Relaxed structures from a DFT study of these cases:
- a single Ru adatom on bare GaN(10-10)
- a 2-atom Ru cluster on bare GaN(10-10)
- a 3-atom Ru cluster on bare GaN(10-10)
- a 4-atom Ru cluster on bare GaN(10-10)
- a 5-atom Ru cluster on bare GaN(10-10)
- a 6-atom Ru cluster on bare GaN(10-10)

They can include metastable forms and reference structures, such as a clean host or a free molecule. Learned potentials proposed many of the starting structures, and made any amorphous part.

A slab (Ga48N48Ru2, net moment 2 μB), relaxed in rev-vdW-DF2 with the first 48 atoms held:
98
Lattice="10.8451 0 0 -4.9375 9.0948 0 0 0 27.6" pbc="T T F"
N 8.517 0.959 2
N 0.464 2.475 2
N 3.256 3.991 2
N 6.048 5.507 2
N -2.005 7.022 2
N 0.787 8.538 2
Ga 1.319 0.9 2.248
Ga 4.111 2.416 2.248
Ga 6.903 3.932 2.248
Ga -1.15 5.448 2.248
Ga 1.642 6.964 2.248
Ga 4.434 8.479 2.248
Ga 6.825 0.746 2.797
Ga -1.228 2.262 2.797
Ga 1.564 3.778 2.797
Ga 4.356 5.293 2.797
Ga -3.697 6.809 2.797
Ga -0.904 8.325 2.797
N 3.105 0.939 2.882
N 5.898 2.455 2.882
N -2.156 3.97 2.882
N 0.637 5.486 2.882
N 3.429 7.002 2.882
N -4.624 8.518 2.882
N 7.118 0.207 4.729
N -0.935 1.723 4.729
N 1.857 3.238 4.729
N 4.649 4.754 4.729
N -3.404 6.27 4.729
N -0.612 7.786 4.729
Ga -0.011 0.02 4.779
Ga 2.781 1.536 4.779
Ga 5.573 3.052 4.779
Ga -2.48 4.567 4.779
Ga 0.312 6.083 4.779
Ga 3.105 7.599 4.779
N 1.699 0.199 5.649
Ga 8.215 1.514 5.622
N 4.491 1.715 5.649
Ga 0.162 3.03 5.622
N 7.284 3.231 5.649
Ga 2.955 4.546 5.622
N -0.77 4.747 5.649
Ga 5.747 6.062 5.622
N 2.023 6.263 5.649
Ga -2.306 7.578 5.622
N 4.815 7.778 5.649
Ga 0.486 9.093 5.622
Ga 1.405 0.755 7.532
N 8.513 0.955 7.499
Ga 4.189 2.271 7.537
N 0.47 2.475 7.499
Ga 6.97 3.797 7.509
N 3.264 3.998 7.509
Ga -1.074 5.318 7.509
N 6.046 5.51 7.481
Ga 1.721 6.819 7.537
N -2.007 7.027 7.481
Ga 4.509 8.327 7.533
N 0.776 8.536 7.509
Ga 6.819 0.754 8.402
Ga -1.222 2.251 8.396
Ga 1.561 3.787 8.402
N -2.152 3.963 8.411
Ga 4.364 5.338 8.428
Ga -3.73 6.871 8.394
Ga -0.946 8.343 8.428
N -4.655 8.575 8.438
N 3.092 0.975 8.463
N 5.908 2.48 8.464
N 0.61 5.492 8.464
N 3.405 7.033 8.462
Ga -2.502 4.609 10.213
N -3.408 6.277 10.172
N 7.154 0.187 10.33
N -0.912 1.679 10.33
N 1.854 3.197 10.33
N 4.664 4.736 10.301
N -0.605 7.764 10.301
Ga 2.79 1.434 10.433
Ga 5.527 3.02 10.351
Ga 0.364 6.105 10.351
Ga 3.185 7.536 10.433
Ga -4.879 8.987 10.426
Ga 5.348 0.118 10.971
Ga 2.896 4.674 10.971
Ga 8.186 1.595 11.064
Ga 0.111 3.099 11.064
N 4.503 1.718 11.25
N 2.014 6.255 11.25
N 4.859 7.71 11.25
N 1.732 0.125 11.25
N 7.301 3.279 11.275
N -0.819 4.758 11.275
Ga 5.807 6.069 11.307
Ga -2.345 7.531 11.307
Ru 7.117 4.476 12.828
Ru -1.724 5.564 12.828

A slab (Ga48N48Ru3, net moment 6 μB), relaxed in r2SCAN+rVV10 with the first 48 atoms held:
99
Lattice="10.8451 0 0 -4.9375 9.0948 0 0 0 27.6" pbc="T T F"
N 8.517 0.959 2
N 0.464 2.475 2
N 3.256 3.991 2
N 6.048 5.507 2
N -2.005 7.022 2
N 0.787 8.538 2
Ga 1.319 0.9 2.248
Ga 4.111 2.416 2.248
Ga 6.903 3.932 2.248
Ga -1.15 5.448 2.248
Ga 1.642 6.964 2.248
Ga 4.434 8.479 2.248
Ga 6.825 0.746 2.797
Ga -1.228 2.262 2.797
Ga 1.564 3.778 2.797
Ga 4.356 5.293 2.797
Ga -3.697 6.809 2.797
Ga -0.904 8.325 2.797
N 3.105 0.939 2.882
N 5.898 2.455 2.882
N -2.156 3.97 2.882
N 0.637 5.486 2.882
N 3.429 7.002 2.882
N -4.624 8.518 2.882
N 7.118 0.207 4.729
N -0.935 1.723 4.729
N 1.857 3.238 4.729
N 4.649 4.754 4.729
N -3.404 6.27 4.729
N -0.612 7.786 4.729
Ga -0.011 0.02 4.779
Ga 2.781 1.536 4.779
Ga 5.573 3.052 4.779
Ga -2.48 4.567 4.779
Ga 0.312 6.083 4.779
Ga 3.105 7.599 4.779
N 1.699 0.199 5.649
Ga 8.215 1.514 5.622
N 4.491 1.715 5.649
Ga 0.162 3.03 5.622
N 7.284 3.231 5.649
Ga 2.955 4.546 5.622
N -0.77 4.747 5.649
Ga 5.747 6.062 5.622
N 2.023 6.263 5.649
Ga -2.306 7.578 5.622
N 4.815 7.778 5.649
Ga 0.486 9.093 5.622
Ga 1.404 0.757 7.509
N 8.511 0.953 7.482
Ga 4.189 2.273 7.514
N 0.472 2.476 7.482
Ga 6.972 3.8 7.493
N 3.269 3.998 7.492
Ga -1.077 5.318 7.493
N 6.046 5.506 7.463
Ga 1.719 6.82 7.514
N -2.003 7.024 7.463
Ga 4.507 8.33 7.508
N 0.774 8.532 7.491
Ga -1.229 2.264 8.344
Ga -3.728 6.868 8.346
Ga 6.809 0.759 8.355
N 3.093 0.971 8.413
N 5.903 2.48 8.415
Ga 1.563 3.799 8.355
N -2.155 3.969 8.384
Ga 4.365 5.341 8.388
N 0.613 5.495 8.414
N 3.408 7.029 8.414
Ga -0.949 8.344 8.388
N -4.652 8.568 8.385
N -3.404 6.271 10.112
Ga -2.495 4.595 10.203
N 7.142 0.177 10.268
N -0.918 1.69 10.262
Ga 5.542 3.023 10.3
N 1.868 3.202 10.268
N 4.671 4.741 10.259
Ga 0.353 6.094 10.299
N -0.612 7.76 10.259
Ga -4.897 9.019 10.337
Ga 2.788 1.45 10.36
Ga 3.171 7.545 10.361
Ga 5.34 0.124 10.883
Ga 8.159 1.623 10.907
Ga 0.103 3.138 10.906
Ga 2.895 4.685 10.882
N 1.71 0.151 11.15
N 4.498 1.713 11.149
N 2.02 6.254 11.149
N 7.288 3.245 11.179
N -0.784 4.751 11.178
Ga 5.787 6.12 11.179
Ga -2.375 7.576 11.18
N 4.848 7.742 11.151
Ru 7.047 4.586 12.798
Ru -1.777 5.684 12.798
Ru -3.692 6.801 13.762

A slab (Ga48N48Ru3, net moment 6 μB), relaxed in r2SCAN+rVV10 with the first 48 atoms held:
99
Lattice="10.8451 0 0 -4.9375 9.0948 0 0 0 27.6" pbc="T T F"
N 8.517 0.959 2
N 0.464 2.475 2
N 3.256 3.991 2
N 6.048 5.507 2
N -2.005 7.022 2
N 0.787 8.538 2
Ga 1.319 0.9 2.248
Ga 4.111 2.416 2.248
Ga 6.903 3.932 2.248
Ga -1.15 5.448 2.248
Ga 1.642 6.964 2.248
Ga 4.434 8.479 2.248
Ga 6.825 0.746 2.797
Ga -1.228 2.262 2.797
Ga 1.564 3.778 2.797
Ga 4.356 5.293 2.797
Ga -3.697 6.809 2.797
Ga -0.904 8.325 2.797
N 3.105 0.939 2.882
N 5.898 2.455 2.882
N -2.156 3.97 2.882
N 0.637 5.486 2.882
N 3.429 7.002 2.882
N -4.624 8.518 2.882
N 7.118 0.207 4.729
N -0.935 1.723 4.729
N 1.857 3.238 4.729
N 4.649 4.754 4.729
N -3.404 6.27 4.729
N -0.612 7.786 4.729
Ga -0.011 0.02 4.779
Ga 2.781 1.536 4.779
Ga 5.573 3.052 4.779
Ga -2.48 4.567 4.779
Ga 0.312 6.083 4.779
Ga 3.105 7.599 4.779
N 1.699 0.199 5.649
Ga 8.215 1.514 5.622
N 4.491 1.715 5.649
Ga 0.162 3.03 5.622
N 7.284 3.231 5.649
Ga 2.955 4.546 5.622
N -0.77 4.747 5.649
Ga 5.747 6.062 5.622
N 2.023 6.263 5.649
Ga -2.306 7.578 5.622
N 4.815 7.778 5.649
Ga 0.486 9.093 5.622
Ga 1.397 0.757 7.514
N 8.518 0.96 7.462
Ga 4.184 2.267 7.509
N 0.451 2.468 7.491
Ga 6.989 3.789 7.509
N 3.251 3.985 7.481
Ga -1.073 5.304 7.514
N 6.056 5.507 7.481
Ga 1.711 6.831 7.493
N -1.992 7.029 7.491
Ga 4.508 8.349 7.493
N 0.785 8.538 7.462
Ga 6.793 0.805 8.345
Ga 4.355 5.296 8.343
N 3.085 0.967 8.416
Ga 9.572 2.281 8.387
N 5.87 2.505 8.386
Ga 1.548 3.791 8.353
N -2.168 4.002 8.415
N 0.641 5.511 8.415
Ga -3.699 6.83 8.354
N 3.429 7.001 8.385
Ga -0.896 8.373 8.387
N 6.198 8.527 8.415
N 7.117 0.207 10.111
Ga 3.089 7.628 10.202
Ga 0.032 0.032 10.297
N 9.912 1.698 10.258
Ga 5.627 2.956 10.339
N 1.883 3.209 10.266
N 4.666 4.723 10.262
Ga 0.279 6.053 10.297
N 7.452 6.233 10.266
N -0.592 7.77 10.258
Ga 2.851 1.483 10.363
Ga 8.372 4.48 10.362
Ga 0.08 3.156 10.881
Ga 2.898 4.655 10.905
Ga 5.687 6.17 10.904
Ga -2.367 7.716 10.881
N 1.697 0.192 11.149
Ga 5.464 0.055 11.178
Ga 8.146 1.51 11.178
N 4.528 1.679 11.155
N 7.296 3.181 11.157
N -0.762 4.744 11.15
N 2.026 6.276 11.179
N 4.801 7.783 11.179
Ru 1.783 7.615 12.794
Ru 3.809 8.716 12.794
Ru 6.833 0.73 13.772

A slab (Ga48N48Ru3, net moment 6 μB), relaxed in r2SCAN+rVV10 with the first 48 atoms held:
99
Lattice="10.8451 0 0 -4.9375 9.0948 0 0 0 27.6" pbc="T T F"
N 8.517 0.959 2
N 0.464 2.475 2
N 3.256 3.991 2
N 6.048 5.507 2
N -2.005 7.022 2
N 0.787 8.538 2
Ga 1.319 0.9 2.248
Ga 4.111 2.416 2.248
Ga 6.903 3.932 2.248
Ga -1.15 5.448 2.248
Ga 1.642 6.964 2.248
Ga 4.434 8.479 2.248
Ga 6.825 0.746 2.797
Ga -1.228 2.262 2.797
Ga 1.564 3.778 2.797
Ga 4.356 5.293 2.797
Ga -3.697 6.809 2.797
Ga -0.904 8.325 2.797
N 3.105 0.939 2.882
N 5.898 2.455 2.882
N -2.156 3.97 2.882
N 0.637 5.486 2.882
N 3.429 7.002 2.882
N -4.624 8.518 2.882
N 7.118 0.207 4.729
N -0.935 1.723 4.729
N 1.857 3.238 4.729
N 4.649 4.754 4.729
N -3.404 6.27 4.729
N -0.612 7.786 4.729
Ga -0.011 0.02 4.779
Ga 2.781 1.536 4.779
Ga 5.573 3.052 4.779
Ga -2.48 4.567 4.779
Ga 0.312 6.083 4.779
Ga 3.105 7.599 4.779
N 1.699 0.199 5.649
Ga 8.215 1.514 5.622
N 4.491 1.715 5.649
Ga 0.162 3.03 5.622
N 7.284 3.231 5.649
Ga 2.955 4.546 5.622
N -0.77 4.747 5.649
Ga 5.747 6.062 5.622
N 2.023 6.263 5.649
Ga -2.306 7.578 5.622
N 4.815 7.778 5.649
Ga 0.486 9.093 5.622
Ga 1.395 0.758 7.508
N 8.523 0.959 7.48
Ga 4.184 2.277 7.507
N 0.473 2.481 7.487
Ga 6.981 3.795 7.507
N 3.258 3.993 7.475
Ga -1.073 5.307 7.508
N 6.046 5.506 7.475
Ga 1.717 6.818 7.499
N -2.015 7.018 7.487
Ga 4.516 8.338 7.499
N 0.784 8.533 7.48
Ga 6.804 0.784 8.335
Ga -1.24 2.302 8.347
Ga -0.931 8.357 8.347
N 3.086 0.965 8.406
N 5.885 2.478 8.388
Ga 1.572 3.811 8.379
N -2.167 4.001 8.406
Ga 4.346 5.312 8.377
N 0.629 5.513 8.408
Ga 7.116 6.822 8.379
N 3.417 7.024 8.387
N 6.202 8.539 8.409
N 7.13 0.184 10.229
N -0.914 1.704 10.247
N 4.667 4.721 10.205
Ga 3.118 7.574 10.248
N -0.607 7.758 10.247
Ga 0.021 -0.001 10.306
Ga 2.792 1.502 10.341
Ga 5.59 3.021 10.313
N 1.886 3.222 10.262
Ga -2.457 4.54 10.341
Ga 0.313 6.046 10.306
N 7.439 6.237 10.262
Ga 5.344 0.14 10.869
Ga 8.141 1.658 10.868
Ga 0.104 3.175 10.883
Ga -2.396 7.706 10.883
N 1.692 0.192 11.149
N 4.493 1.714 11.121
N 7.283 3.228 11.121
Ga 2.985 4.57 11.107
N -0.759 4.749 11.149
Ga 5.711 6.05 11.107
N 2.015 6.282 11.107
N 4.803 7.796 11.107
Ru 2.676 5.995 13.072
Ru 4.682 7.085 13.071
Ru 4.209 5.566 14.881

A slab (Ga48N48Ru3, net moment 6 μB), relaxed in PBEsol with the first 48 atoms held:
99
Lattice="10.8451 0 0 -4.9375 9.0948 0 0 0 27.6" pbc="T T F"
N 8.517 0.959 2
N 0.464 2.475 2
N 3.256 3.991 2
N 6.048 5.507 2
N -2.005 7.022 2
N 0.787 8.538 2
Ga 1.319 0.9 2.248
Ga 4.111 2.416 2.248
Ga 6.903 3.932 2.248
Ga -1.15 5.448 2.248
Ga 1.642 6.964 2.248
Ga 4.434 8.479 2.248
Ga 6.825 0.746 2.797
Ga -1.228 2.262 2.797
Ga 1.564 3.778 2.797
Ga 4.356 5.293 2.797
Ga -3.697 6.809 2.797
Ga -0.904 8.325 2.797
N 3.105 0.939 2.882
N 5.898 2.455 2.882
N -2.156 3.97 2.882
N 0.637 5.486 2.882
N 3.429 7.002 2.882
N -4.624 8.518 2.882
N 7.118 0.207 4.729
N -0.935 1.723 4.729
N 1.857 3.238 4.729
N 4.649 4.754 4.729
N -3.404 6.27 4.729
N -0.612 7.786 4.729
Ga -0.011 0.02 4.779
Ga 2.781 1.536 4.779
Ga 5.573 3.052 4.779
Ga -2.48 4.567 4.779
Ga 0.312 6.083 4.779
Ga 3.105 7.599 4.779
N 1.699 0.199 5.649
Ga 8.215 1.514 5.622
N 4.491 1.715 5.649
Ga 0.162 3.03 5.622
N 7.284 3.231 5.649
Ga 2.955 4.546 5.622
N -0.77 4.747 5.649
Ga 5.747 6.062 5.622
N 2.023 6.263 5.649
Ga -2.306 7.578 5.622
N 4.815 7.778 5.649
Ga 0.486 9.093 5.622
Ga 1.397 0.757 7.518
N 8.518 0.961 7.466
Ga 4.184 2.267 7.512
N 0.451 2.468 7.494
Ga 6.988 3.789 7.512
N 3.251 3.985 7.484
Ga -1.072 5.304 7.518
N 6.055 5.508 7.484
Ga 1.712 6.831 7.498
N -1.992 7.03 7.494
Ga 4.507 8.349 7.498
N 0.785 8.538 7.466
Ga 6.793 0.805 8.352
N 3.086 0.967 8.422
Ga 9.573 2.28 8.396
N 5.87 2.506 8.396
Ga 1.548 3.79 8.362
N -2.169 4.002 8.422
Ga 4.355 5.296 8.353
N 0.642 5.512 8.424
Ga -3.698 6.829 8.362
N 3.429 7.002 8.398
Ga -0.895 8.372 8.396
N 6.196 8.527 8.425
N 7.116 0.21 10.123
Ga 3.088 7.63 10.219
Ga 0.033 0.033 10.309
N 9.907 1.696 10.27
N 1.883 3.205 10.275
N 4.668 4.72 10.273
Ga 0.278 6.054 10.309
N 7.455 6.23 10.275
N -0.588 7.774 10.27
Ga 2.849 1.479 10.37
Ga 5.627 2.952 10.35
Ga 8.376 4.479 10.37
Ga 0.077 3.159 10.885
Ga 2.897 4.651 10.918
Ga 5.69 6.167 10.918
Ga -2.368 7.719 10.885
Ga 5.466 0.059 11.199
N 1.695 0.193 11.171
Ga 8.142 1.512 11.199
N 4.523 1.681 11.172
N 7.295 3.186 11.172
N -0.762 4.747 11.171
N 2.024 6.274 11.21
N 4.804 7.784 11.21
Ru 1.785 7.609 12.786
Ru 3.815 8.711 12.786
Ru 6.859 0.683 13.784

A slab (Ga48N48Ru3, net moment 6 μB), relaxed in rev-vdW-DF2 with the first 48 atoms held:
99
Lattice="10.8451 0 0 -4.9375 9.0948 0 0 0 27.6" pbc="T T F"
N 8.517 0.959 2
N 0.464 2.475 2
N 3.256 3.991 2
N 6.048 5.507 2
N -2.005 7.022 2
N 0.787 8.538 2
Ga 1.319 0.9 2.248
Ga 4.111 2.416 2.248
Ga 6.903 3.932 2.248
Ga -1.15 5.448 2.248
Ga 1.642 6.964 2.248
Ga 4.434 8.479 2.248
Ga 6.825 0.746 2.797
Ga -1.228 2.262 2.797
Ga 1.564 3.778 2.797
Ga 4.356 5.293 2.797
Ga -3.697 6.809 2.797
Ga -0.904 8.325 2.797
N 3.105 0.939 2.882
N 5.898 2.455 2.882
N -2.156 3.97 2.882
N 0.637 5.486 2.882
N 3.429 7.002 2.882
N -4.624 8.518 2.882
N 7.118 0.207 4.729
N -0.935 1.723 4.729
N 1.857 3.238 4.729
N 4.649 4.754 4.729
N -3.404 6.27 4.729
N -0.612 7.786 4.729
Ga -0.011 0.02 4.779
Ga 2.781 1.536 4.779
Ga 5.573 3.052 4.779
Ga -2.48 4.567 4.779
Ga 0.312 6.083 4.779
Ga 3.105 7.599 4.779
N 1.699 0.199 5.649
Ga 8.215 1.514 5.622
N 4.491 1.715 5.649
Ga 0.162 3.03 5.622
N 7.284 3.231 5.649
Ga 2.955 4.546 5.622
N -0.77 4.747 5.649
Ga 5.747 6.062 5.622
N 2.023 6.263 5.649
Ga -2.306 7.578 5.622
N 4.815 7.778 5.649
Ga 0.486 9.093 5.622
Ga 1.399 0.755 7.536
N 8.516 0.962 7.482
Ga 4.187 2.264 7.531
N 0.451 2.47 7.508
Ga 6.989 3.786 7.531
N 3.251 3.986 7.499
Ga -1.072 5.301 7.536
N 6.055 5.508 7.499
Ga 1.712 6.828 7.515
N -1.994 7.03 7.508
Ga 4.509 8.347 7.515
N 0.785 8.541 7.482
Ga 6.797 0.797 8.395
Ga 9.577 2.276 8.429
N 5.871 2.504 8.435
Ga 1.551 3.787 8.396
Ga 4.357 5.292 8.387
Ga -3.697 6.826 8.396
N 3.428 7.003 8.43
Ga -0.895 8.367 8.429
N 3.086 0.967 8.46
N -2.169 4.002 8.461
N 0.641 5.513 8.461
N 6.196 8.529 8.461
N 7.117 0.209 10.183
N 9.904 1.697 10.316
N 1.881 3.207 10.321
N 4.667 4.722 10.318
N 7.454 6.233 10.321
Ga 3.092 7.623 10.265
N -0.587 7.777 10.316
Ga 0.031 0.028 10.359
Ga 2.849 1.478 10.424
Ga 5.627 2.952 10.402
Ga 8.377 4.479 10.424
Ga 0.283 6.052 10.359
Ga 0.08 3.15 10.974
Ga 2.903 4.64 11.008
Ga 5.696 6.156 11.008
Ga -2.362 7.712 10.974
N 1.691 0.195 11.247
N 4.52 1.687 11.247
N 7.292 3.191 11.247
N -0.762 4.752 11.247
Ga 5.465 0.053 11.277
Ga 8.147 1.509 11.277
N 2.027 6.279 11.28
N 4.798 7.783 11.28
Ru 1.781 7.602 12.891
Ru 3.823 8.711 12.891
Ru 6.85 0.7 13.907

A slab (Ga48N48Ru3, net moment 6 μB), relaxed in PBEsol with the first 48 atoms held:
99
Lattice="10.8451 0 0 -4.9375 9.0948 0 0 0 27.6" pbc="T T F"
N 8.517 0.959 2
N 0.464 2.475 2
N 3.256 3.991 2
N 6.048 5.507 2
N -2.005 7.022 2
N 0.787 8.538 2
Ga 1.319 0.9 2.248
Ga 4.111 2.416 2.248
Ga 6.903 3.932 2.248
Ga -1.15 5.448 2.248
Ga 1.642 6.964 2.248
Ga 4.434 8.479 2.248
Ga 6.825 0.746 2.797
Ga -1.228 2.262 2.797
Ga 1.564 3.778 2.797
Ga 4.356 5.293 2.797
Ga -3.697 6.809 2.797
Ga -0.904 8.325 2.797
N 3.105 0.939 2.882
N 5.898 2.455 2.882
N -2.156 3.97 2.882
N 0.637 5.486 2.882
N 3.429 7.002 2.882
N -4.624 8.518 2.882
N 7.118 0.207 4.729
N -0.935 1.723 4.729
N 1.857 3.238 4.729
N 4.649 4.754 4.729
N -3.404 6.27 4.729
N -0.612 7.786 4.729
Ga -0.011 0.02 4.779
Ga 2.781 1.536 4.779
Ga 5.573 3.052 4.779
Ga -2.48 4.567 4.779
Ga 0.312 6.083 4.779
Ga 3.105 7.599 4.779
N 1.699 0.199 5.649
Ga 8.215 1.514 5.622
N 4.491 1.715 5.649
Ga 0.162 3.03 5.622
N 7.284 3.231 5.649
Ga 2.955 4.546 5.622
N -0.77 4.747 5.649
Ga 5.747 6.062 5.622
N 2.023 6.263 5.649
Ga -2.306 7.578 5.622
N 4.815 7.778 5.649
Ga 0.486 9.093 5.622
Ga 1.394 0.758 7.512
N 8.523 0.959 7.483
Ga 4.183 2.277 7.51
N 0.473 2.482 7.49
Ga 6.98 3.795 7.51
N 3.258 3.994 7.479
Ga -1.072 5.307 7.513
N 6.045 5.507 7.479
Ga 1.718 6.819 7.503
N -2.015 7.018 7.49
Ga 4.515 8.337 7.503
N 0.784 8.533 7.483
Ga 6.805 0.783 8.343
N 3.086 0.967 8.413
Ga -1.24 2.302 8.355
N 5.884 2.479 8.396
Ga 1.573 3.811 8.388
N -2.168 4.002 8.413
Ga 4.347 5.311 8.387
N 0.63 5.515 8.418
Ga 7.116 6.821 8.388
N 3.417 7.025 8.401
Ga -0.932 8.357 8.355
N 6.2 8.539 8.418
N 7.13 0.183 10.24
N 4.667 4.722 10.216
Ga 0.021 0 10.317
Ga 2.792 1.502 10.349
N -0.913 1.704 10.256
Ga 5.59 3.02 10.321
N 1.889 3.224 10.273
Ga -2.457 4.54 10.349
Ga 0.312 6.045 10.317
N 7.436 6.236 10.273
Ga 3.119 7.573 10.265
N -0.608 7.757 10.256
Ga 5.341 0.144 10.874
Ga 8.138 1.663 10.874
Ga 0.101 3.181 10.887
Ga -2.4 7.711 10.887
N 4.491 1.719 11.142
N 7.28 3.234 11.141
Ga 2.986 4.569 11.127
Ga 5.71 6.048 11.127
N 2.008 6.288 11.142
N 4.801 7.804 11.142
N 1.69 0.198 11.169
N -0.763 4.754 11.169
Ru 2.672 6 13.078
Ru 4.681 7.091 13.078
Ru 4.153 5.667 14.922

A slab (Ga48N48Ru3, net moment 6 μB), relaxed in rev-vdW-DF2 with the first 48 atoms held:
99
Lattice="10.8451 0 0 -4.9375 9.0948 0 0 0 27.6" pbc="T T F"
N 8.517 0.959 2
N 0.464 2.475 2
N 3.256 3.991 2
N 6.048 5.507 2
N -2.005 7.022 2
N 0.787 8.538 2
Ga 1.319 0.9 2.248
Ga 4.111 2.416 2.248
Ga 6.903 3.932 2.248
Ga -1.15 5.448 2.248
Ga 1.642 6.964 2.248
Ga 4.434 8.479 2.248
Ga 6.825 0.746 2.797
Ga -1.228 2.262 2.797
Ga 1.564 3.778 2.797
Ga 4.356 5.293 2.797
Ga -3.697 6.809 2.797
Ga -0.904 8.325 2.797
N 3.105 0.939 2.882
N 5.898 2.455 2.882
N -2.156 3.97 2.882
N 0.637 5.486 2.882
N 3.429 7.002 2.882
N -4.624 8.518 2.882
N 7.118 0.207 4.729
N -0.935 1.723 4.729
N 1.857 3.238 4.729
N 4.649 4.754 4.729
N -3.404 6.27 4.729
N -0.612 7.786 4.729
Ga -0.011 0.02 4.779
Ga 2.781 1.536 4.779
Ga 5.573 3.052 4.779
Ga -2.48 4.567 4.779
Ga 0.312 6.083 4.779
Ga 3.105 7.599 4.779
N 1.699 0.199 5.649
Ga 8.215 1.514 5.622
N 4.491 1.715 5.649
Ga 0.162 3.03 5.622
N 7.284 3.231 5.649
Ga 2.955 4.546 5.622
N -0.77 4.747 5.649
Ga 5.747 6.062 5.622
N 2.023 6.263 5.649
Ga -2.306 7.578 5.622
N 4.815 7.778 5.649
Ga 0.486 9.093 5.622
Ga 1.396 0.755 7.531
N 8.522 0.959 7.497
Ga 4.185 2.273 7.529
N 0.472 2.482 7.505
Ga 6.983 3.792 7.529
N 3.258 3.994 7.494
Ga -1.07 5.304 7.532
N 6.044 5.507 7.494
Ga 1.719 6.815 7.521
N -2.015 7.019 7.505
Ga 4.517 8.334 7.521
N 0.784 8.534 7.497
Ga 6.807 0.779 8.377
Ga -1.238 2.297 8.389
N 5.884 2.48 8.434
Ga 1.573 3.806 8.421
Ga 4.349 5.306 8.421
Ga 7.12 6.817 8.421
N 3.417 7.024 8.434
Ga -0.929 8.352 8.39
N 3.086 0.966 8.452
N -2.168 4.002 8.452
N 0.63 5.514 8.456
N 6.201 8.539 8.457
N 7.131 0.182 10.284
N -0.913 1.703 10.302
N 1.889 3.223 10.318
N 4.666 4.724 10.266
N 7.437 6.235 10.318
Ga 3.122 7.567 10.311
N -0.608 7.756 10.303
Ga 2.793 1.497 10.404
Ga 5.592 3.017 10.374
Ga -2.453 4.536 10.404
Ga 0.317 6.042 10.371
Ga -4.917 9.088 10.371
Ga 5.348 0.133 10.965
Ga 8.144 1.651 10.965
Ga 0.107 3.171 10.977
Ga -2.394 7.701 10.977
N 1.687 0.198 11.247
N 4.491 1.719 11.218
N 7.28 3.234 11.217
Ga 2.99 4.558 11.203
N -0.761 4.756 11.247
Ga 5.717 6.038 11.203
N 2.013 6.29 11.213
N 4.797 7.802 11.213
Ru 2.666 5.991 13.173
Ru 4.692 7.091 13.173
Ru 4.178 5.622 15.02

A slab (Ga48N48Ru4, net moment 4 μB), relaxed in r2SCAN+rVV10 with the first 48 atoms held:
100
Lattice="10.8451 0 0 -4.9375 9.0948 0 0 0 27.6" pbc="T T F"
N 8.517 0.959 2
N 0.464 2.475 2
N 3.256 3.991 2
N 6.048 5.507 2
N -2.005 7.022 2
N 0.787 8.538 2
Ga 1.319 0.9 2.248
Ga 4.111 2.416 2.248
Ga 6.903 3.932 2.248
Ga -1.15 5.448 2.248
Ga 1.642 6.964 2.248
Ga 4.434 8.479 2.248
Ga 6.825 0.746 2.797
Ga -1.228 2.262 2.797
Ga 1.564 3.778 2.797
Ga 4.356 5.293 2.797
Ga -3.697 6.809 2.797
Ga -0.904 8.325 2.797
N 3.105 0.939 2.882
N 5.898 2.455 2.882
N -2.156 3.97 2.882
N 0.637 5.486 2.882
N 3.429 7.002 2.882
N -4.624 8.518 2.882
N 7.118 0.207 4.729
N -0.935 1.723 4.729
N 1.857 3.238 4.729
N 4.649 4.754 4.729
N -3.404 6.27 4.729
N -0.612 7.786 4.729
Ga -0.011 0.02 4.779
Ga 2.781 1.536 4.779
Ga 5.573 3.052 4.779
Ga -2.48 4.567 4.779
Ga 0.312 6.083 4.779
Ga 3.105 7.599 4.779
N 1.699 0.199 5.649
Ga 8.215 1.514 5.622
N 4.491 1.715 5.649
Ga 0.162 3.03 5.622
N 7.284 3.231 5.649
Ga 2.955 4.546 5.622
N -0.77 4.747 5.649
Ga 5.747 6.062 5.622
N 2.023 6.263 5.649
Ga -2.306 7.578 5.622
N 4.815 7.778 5.649
Ga 0.486 9.093 5.622
Ga 1.395 0.765 7.507
N 8.517 0.96 7.47
Ga 4.189 2.275 7.511
N 0.462 2.475 7.47
Ga 6.973 3.788 7.492
N 3.246 3.987 7.49
Ga -1.067 5.311 7.492
N 6.044 5.503 7.481
Ga 1.718 6.822 7.511
N -2 7.024 7.481
Ga 4.506 8.342 7.507
N 0.795 8.545 7.489
Ga -3.719 6.852 8.337
Ga 6.839 0.778 8.388
N 3.094 0.967 8.41
Ga -1.236 2.275 8.38
N 5.894 2.485 8.418
Ga 1.53 3.784 8.388
N -2.167 3.991 8.366
Ga 4.331 5.323 8.352
N 0.614 5.505 8.415
N 3.411 7.027 8.409
Ga -0.916 8.362 8.354
N -4.638 8.543 8.392
N -0.925 1.706 10.186
Ga 8.381 4.535 10.202
N 7.455 6.241 10.226
Ga -0.002 0.006 10.314
N 7.144 0.194 10.259
Ga 2.801 1.509 10.341
Ga 5.57 3.006 10.311
N 1.853 3.209 10.262
N 4.661 4.725 10.258
Ga 0.351 6.061 10.308
Ga 3.112 7.569 10.339
N -0.594 7.759 10.258
Ga 5.368 0.139 10.889
Ga 2.867 4.671 10.888
Ga 5.672 6.205 10.883
Ga -2.382 7.711 10.896
N 1.697 0.195 11.129
N 7.303 3.237 11.106
N -0.786 4.735 11.103
N 4.816 7.78 11.129
Ga 8.289 1.472 11.205
N 4.499 1.713 11.155
Ga 0.154 2.954 11.192
N 2.018 6.255 11.154
Ru 7.695 3.392 13.041
Ru -1.162 4.505 13.046
Ru 8.774 1.448 13.638
Ru -0.099 2.534 13.635
